Relaxed surfaces of Ba3Au4Ga4 (Immm)

Miller indices refer to the conventional cell with roughly a = 4.6 Å, b = 4.7 Å, c = 27.2 Å. A slab's termination, or an adsorbate's site, needn't be the most stable one. Unless it was free, the lattice is the bulk crystal's, which may come from another functional.

A (114) slab (16 Au, 12 Ba and 16 Ga atoms), relaxed in r2SCAN:
44
Lattice="6.5209 0 0 3.2111 14.8671 0 0 0 26.3253" pbc="T T F"
Au 4.935 4.997 8.336
Ba 1.692 6.191 8.314
Au 3.269 9.298 8.563
Ga 7.996 13.651 8.732
Ba 1.635 0.036 8.849
Ba 6.516 10.539 8.792
Ga 3.326 3.056 8.88
Ga 6.569 3.051 8.868
Ga 4.923 7.427 9.019
Au 3.23 11.952 9.467
Au 4.953 1.144 9.584
Au 1.712 3.745 10.85
Au 6.626 7.862 10.944
Ga 5.086 12.467 11.236
Ga 3.326 1.716 11.581
Ga 6.613 1.724 11.586
Ba 5.01 4.873 11.57
Ga 1.838 6.134 11.816
Ba 3.328 9.188 11.801
Ba 8.209 13.499 12.119
Au 6.576 10.476 12.289
Au 4.926 14.728 12.616
Au 4.978 2.136 13.709
Au 3.329 6.389 14.036
Ba 1.696 3.366 14.207
Ba 6.577 7.676 14.525
Ga 8.066 10.73 14.509
Ga 0.081 0.274 14.74
Ga 3.368 0.282 14.744
Ba 4.895 11.992 14.755
Ga 4.818 4.398 15.09
Au 3.279 9.003 15.381
Au 8.193 13.119 15.475
Au 1.741 0.853 16.742
Au 6.675 4.913 16.858
Ga 4.982 9.437 17.306
Ga 6.579 13.808 17.445
Ba 5.058 1.961 17.476
Ba 3.389 6.325 17.534
Ga 3.336 13.814 17.457
Ga 1.909 3.213 17.594
Au 6.636 7.566 17.762
Ba 8.213 10.673 18.012
Au 4.969 11.868 17.989

A (103) slab (12 Au, 9 Ba and 12 Ga atoms), relaxed in r2SCAN:
33
Lattice="4.6284 0 0 -2.3142 15.0329 0 0 0 28.4461" pbc="T T F"
Ba 2.314 1.617 8.021
Au 0 13.307 9.001
Ga 0 3.924 9.163
Ga 2.314 14.295 9.22
Au 2.314 4.931 9.912
Ba 2.314 10.807 10.148
Au 0 1.55 10.479
Ga 2.314 7.334 10.86
Ga 2.314 2.669 11.247
Au 0 8.461 11.384
Ba 0 14.358 12.053
Ba 0 5.199 12.439
Au 0 11.045 12.747
Ga 0 1.728 13.142
Ga 2.314 12.118 13.386
Au 2.314 2.962 13.853
Ba 2.314 8.717 14.223
Au 2.314 14.471 14.593
Ga 2.314 5.315 15.06
Ga 2.314 0.672 15.304
Au 0 6.389 15.699
Ba 0 12.235 16.008
Ba 0 3.075 16.393
Au 0 8.972 17.062
Ga 2.314 14.764 17.199
Ga 2.314 10.099 17.587
Au 2.314 0.85 17.967
Ba 2.314 6.626 18.298
Au 2.314 12.502 18.534
Ga 2.314 3.138 19.226
Ga 0 13.51 19.283
Au 0 4.126 19.445
Ba 0 0.784 20.425

A (107) slab (16 Au, 12 Ba and 16 Ga atoms), relaxed in r2SCAN with the first 22 atoms held:
44
Lattice="4.6284 0 0 -2.3142 20.9042 0 0 0 26.0799" pbc="T T F"
Ga 0 0.735 10.836
Ga 2.314 6.811 10.96
Au 0 13.002 11.223
Au 2.314 19.004 11.258
Ba 0 4.204 11.417
Ba 2.314 10.306 11.572
Ba 0 16.407 11.727
Au 2.314 1.607 11.886
Au 0 7.609 11.921
Ga 2.314 13.801 12.184
Ga 0 19.877 12.308
Ga 2.314 18.107 13.772
Ga 2.314 3.278 13.896
Au 0 9.47 14.159
Au 2.314 15.472 14.194
Ba 0 0.672 14.353
Ba 2.314 6.773 14.508
Ba 0 12.875 14.663
Au 0 18.979 14.821
Au 0 4.077 14.857
Ga 2.314 10.268 15.12
Ga 0 16.344 15.244
Ga 0 4.284 7.911
Ga 2.314 10.371 8.238
Ba 0 7.711 8.361
Au 0 1.771 8.531
Au 0 16.546 8.55
Ba 2.314 13.866 8.66
Ba 0 20.03 8.695
Au 2.314 5.177 8.939
Au 0 11.208 8.975
Ga 2.314 2.587 9.178
Ga 2.314 17.363 9.225
Ga 2.314 14.492 16.901
Ga 0 20.62 16.855
Au 0 5.871 17.105
Au 2.314 11.902 17.141
Ba 2.314 3.213 17.42
Ba 2.314 17.953 17.385
Au 0 0.533 17.53
Au 0 15.308 17.549
Ba 0 9.368 17.719
Ga 2.314 6.708 17.842
Ga 0 12.795 18.169

A (112) slab (32 Au, 24 Ba and 32 Ga atoms), relaxed in r2SCAN with the first 36 atoms held:
88
Lattice="6.5209 0 0 -0.0494 27.5058 0 0 0 28.471" pbc="T T F"
Ba 4.928 2.745 12.021
Ba 4.903 16.498 12.021
Au 1.667 4.007 12.329
Au 3.285 10.793 12.307
Au 1.643 17.76 12.329
Au 3.26 24.546 12.307
Ba 0.025 12.207 12.652
Ba 0 25.96 12.652
Au 4.928 6.654 12.975
Au 3.285 13.621 12.997
Au 4.903 20.407 12.975
Au 3.26 27.374 12.997
Ba 1.667 7.916 13.283
Ba 1.643 21.669 13.283
Ga 4.928 9.194 13.594
Ga 4.903 22.946 13.594
Ga 0.049 4.941 14.235
Ga 3.31 4.947 14.236
Ga 0.025 18.694 14.235
Ga 3.285 18.7 14.236
Ga 4.952 0.695 14.877
Ga 4.928 14.448 14.877
Ba 1.692 1.972 15.188
Ba 1.667 15.725 15.188
Au 4.952 3.234 15.496
Au 0.049 10.021 15.474
Au 4.928 16.987 15.496
Au 0.025 23.773 15.474
Ba 3.31 11.434 15.819
Ba 3.285 25.187 15.819
Au 1.692 5.881 16.142
Au 1.667 19.634 16.142
Au 0.049 12.848 16.164
Au 0.025 26.601 16.164
Ba 4.952 7.143 16.45
Ba 4.928 20.896 16.45
Ga 3.005 6.22 8.24
Ga 0.237 6.274 8.193
Ga 4.74 16.013 8.531
Ga 4.739 2.211 8.722
Ba 1.558 3.237 8.659
Ba 1.576 17.538 8.743
Au 4.91 4.729 9.087
Au 4.866 18.397 9.369
Au 0.038 11.801 9.481
Ba 3.228 13.035 9.466
Au 0.031 25.394 9.475
Ba 3.249 26.672 9.528
Au 6.487 14.587 9.739
Au 6.464 0.652 9.852
Au 1.638 7.587 9.936
Ba 4.931 22.325 9.941
Ba 4.926 8.778 9.976
Au 1.633 21.176 10.055
Ga 1.72 23.689 10.316
Ga 1.632 10.034 10.423
Ga 0.035 5.692 11.039
Ga 3.274 5.704 11.044
Ga -0.004 19.458 11.12
Ga 3.256 19.457 11.12
Ga 1.713 15.289 11.541
Ga 1.757 1.512 11.591
Ga 1.621 8.353 16.93
Ga 1.577 22.13 16.879
Ga 0.078 4.184 17.351
Ga 3.339 4.183 17.351
Ga 0.061 17.938 17.427
Ga 3.3 17.95 17.432
Ga 1.702 13.607 18.048
Ga 1.565 27.458 18.155
Au 1.702 2.465 18.416
Ba 4.925 1.316 18.53
Ba 4.93 14.863 18.495
Au 1.696 16.054 18.535
Au 3.391 22.989 18.619
Au 3.368 9.054 18.732
Ba 0.037 24.475 18.943
Ba 0.106 10.607 19.005
Au 3.297 11.84 18.99
Au 3.254 25.753 18.996
Au 4.989 5.245 19.102
Au 4.945 18.913 19.384
Ba 1.759 6.103 19.728
Ga 5.116 21.43 19.749
Ba 1.777 20.405 19.812
Ga 5.115 7.629 19.94
Ga 0.33 17.421 20.231
Ga 3.098 17.367 20.278

A (105) slab (12 Au, 9 Ba and 12 Ga atoms), relaxed in r2SCAN with the first 14 atoms held:
33
Lattice="4.6284 0 0 -2.3142 17.6178 0 0 0 26.2455" pbc="T T F"
Au 0 9.029 11.308
Ga 0 2.07 11.384
Ba 0 5.587 11.378
Au 2.314 17.16 12.239
Au 2.314 3.105 12.273
Ga 2.314 0.577 13.129
Ba 0 14.677 13.134
Au 0 11.236 13.205
Ga 2.314 5.088 13.977
Ba 2.314 8.635 13.998
Ga 2.314 12.183 14.019
Au 0 6.035 14.791
Ba 0 2.593 14.862
Ga 2.314 16.694 14.867
Ga 0 5.203 7.982
Au 0 2.715 8.922
Au 2.314 6.068 8.937
Ba 2.314 0.079 9.549
Ga 2.314 3.526 9.545
Au 0 14.228 9.991
Ga 2.314 8.096 10.494
Ga 2.314 15.147 10.533
Ba 2.314 11.593 10.558
Au 2.314 14.167 15.736
Au 2.314 0.068 15.781
Ga 0 15.15 16.597
Au 0 8.174 16.716
Ba 0 11.726 16.687
Ga 2.314 9.104 17.327
Ga 2.314 1.998 17.544
Ba 2.314 5.582 17.453
Au 0 2.918 18.046
Ba 2.314 17.055 18.221
